Relaxed crystal structures

MoN2H2 (R3m), relaxed in r2SCAN+rVV10:
{"group": "R3m", "cell": {"a": 2.925, "c": 16.049}, "sites": [["Mo", "3a", 0, 0, 0], ["N", "3a", 0, 0, 0.4086], ["N", "3a", 0, 0, 0.2581], ["H", "3a", 0, 0, 0.4718], ["H", "3a", 0, 0, 0.1948]]}

MoONH (P3m1), relaxed in r2SCAN+rVV10:
{"group": "P3m1", "cell": {"a": 2.855, "c": 5.311}, "sites": [["Mo", "1a", 0, 0, 0], ["N", "1b", "1/3", "2/3", 0.2302], ["H", "1b", "1/3", "2/3", 0.4235], ["O", "1b", "1/3", "2/3", 0.7712]]}

MoO2 (R3m), relaxed in r2SCAN+rVV10:
{"group": "R3m", "cell": {"a": 2.804, "c": 14.761}, "sites": [["Mo", "3a", 0, 0, 0], ["O", "3a", 0, 0, 0.4157], ["O", "3a", 0, 0, 0.2509]]}

MoReON3H2 (Pm), relaxed in r2SCAN+rVV10:
{"group": "Pm", "cell": {"a": 4.927, "b": 2.833, "c": 5.236, "beta": 90.51}, "sites": [["Mo", "1a", 0, 0, 0], ["Re", "1b", 0.4935, 0.5, 0.0071], ["N", "1a", 0.3307, 0, 0.2404], ["N", "1b", 0.8333, 0.5, 0.2336], ["H", "1a", 0.3344, 0, 0.4422], ["H", "1b", 0.8295, 0.5, 0.43], ["N", "1a", 0.3315, 0, 0.775], ["O", "1b", 0.8219, 0.5, 0.769]]}

TiMoN4H2 (Pm), relaxed in r2SCAN+rVV10:
{"group": "Pm", "cell": {"a": 5.243, "b": 3.034, "c": 5, "beta": 94.67}, "sites": [["Mo", "1a", 0, 0, 0], ["Ti", "1b", 0.515, 0.5, 0.0702], ["N", "1a", 0.3569, 0, 0.2682], ["N", "1b", 0.8645, 0.5, 0.2638], ["H", "1a", 0.3584, 0, 0.4724], ["H", "1b", 0.9301, 0.5, 0.4616], ["N", "1a", 0.6692, 0, 0.8525], ["N", "1b", 0.1566, 0.5, 0.8401]]}

Mo2Re3O2N8H5 (Cm), relaxed in r2SCAN+rVV10:
{"group": "Cm", "cell": {"a": 4.909, "b": 14.191, "c": 5.215, "beta": 90.05}, "sites": [["Re", "2a", 0, 0, 0.006], ["Re", "4b", 0.5017, 0.0986, 0.0054], ["Mo", "4b", -0.0035, 0.1984, 0.0035], ["N", "2a", 0.3361, 0, 0.2411], ["N", "4b", 0.8311, 0.0991, 0.2416], ["N", "4b", 0.3328, 0.1989, 0.2353], ["H", "2a", 0.3368, 0, 0.4451], ["H", "4b", 0.828, 0.0977, 0.445], ["H", "4b", 0.3369, 0.197, 0.4327], ["N", "2a", 0.333, 0, 0.773], ["N", "4b", 0.8304, 0.0989, 0.7734], ["O", "4b", 0.3353, 0.1984, 0.7697]]}

OsMoN4H2 (Pm), relaxed in r2SCAN+rVV10:
{"group": "Pm", "cell": {"a": 4.91, "b": 2.838, "c": 5.15, "beta": 90.17}, "sites": [["Mo", "1a", 0, 0, 0], ["Os", "1b", 0.5017, 0.5, 0.0066], ["N", "1a", 0.3347, 0, 0.2402], ["N", "1b", 0.8314, 0.5, 0.2408], ["H", "1a", 0.3507, 0, 0.4481], ["H", "1b", 0.8187, 0.5, 0.4493], ["N", "1a", 0.3358, 0, 0.7684], ["N", "1b", 0.8268, 0.5, 0.7656]]}

MoSiN3H (R3m), relaxed in r2SCAN+rVV10:
{"group": "R3m", "cell": {"a": 2.895, "c": 23.619}, "sites": [["Mo", "3a", 0, 0, 0], ["N", "3a", 0, 0, 0.718], ["H", "3a", 0, 0, 0.761], ["N", "3a", 0, 0, 0.614], ["Si", "3a", 0, 0, 0.5415], ["N", "3a", 0, 0, 0.1856]]}

Mo2Re3O2N8H5 (Cm), relaxed in r2SCAN+rVV10:
{"group": "Cm", "cell": {"a": 24.554, "b": 2.834, "c": 7.195, "beta": 133.31}, "sites": [["Mo", "2a", 0, 0, 0], ["Mo", "2a", 0.6007, 0, -0.0015], ["Re", "2a", 0.2002, 0, 0.0016], ["Re", "2a", 0.7996, 0, -0.0005], ["Re", "2a", 0.399, 0, 0.0012], ["O", "2a", 0.1144, 0, 0.232], ["N", "2a", 0.7142, 0, 0.2361], ["N", "2a", 0.3131, 0, 0.2304], ["N", "2a", 0.9128, 0, 0.2346], ["N", "2a", 0.5126, 0, 0.2331], ["O", "2a", 0.0202, 0, 0.765], ["N", "2a", 0.6205, 0, 0.77], ["N", "2a", 0.2192, 0, 0.7663], ["N", "2a", 0.8197, 0, 0.7692], ["N", "2a", 0.4186, 0, 0.7677], ["H", "2a", 0.755, 0, 0.4379], ["H", "2a", 0.9524, 0, 0.432], ["H", "2a", 0.552, 0, 0.4343], ["H", "2a", 0.1802, 0, 0.5695], ["H", "2a", 0.3773, 0, 0.5669]]}

Mo2Re3O2N8H5 (P3m1), relaxed in r2SCAN+rVV10:
{"group": "P3m1", "cell": {"a": 2.835, "c": 26.093}, "sites": [["Mo", "1a", 0, 0, 0], ["Re", "1a", 0, 0, 0.2016], ["Mo", "1a", 0, 0, 0.4014], ["Re", "1a", 0, 0, 0.6017], ["Re", "1a", 0, 0, 0.8006], ["O", "1b", "1/3", "2/3", 0.9528], ["N", "1b", "1/3", "2/3", 0.047], ["H", "1b", "1/3", "2/3", 0.0871], ["N", "1b", "1/3", "2/3", 0.1551], ["N", "1b", "1/3", "2/3", 0.2483], ["H", "1b", "1/3", "2/3", 0.2882], ["O", "1b", "1/3", "2/3", 0.3542], ["N", "1b", "1/3", "2/3", 0.4483], ["H", "1b", "1/3", "2/3", 0.4885], ["N", "1b", "1/3", "2/3", 0.5554], ["N", "1b", "1/3", "2/3", 0.6485], ["H", "1b", "1/3", "2/3", 0.6892], ["N", "1b", "1/3", "2/3", 0.7543], ["N", "1b", "1/3", "2/3", 0.8473], ["H", "1b", "1/3", "2/3", 0.8871]]}
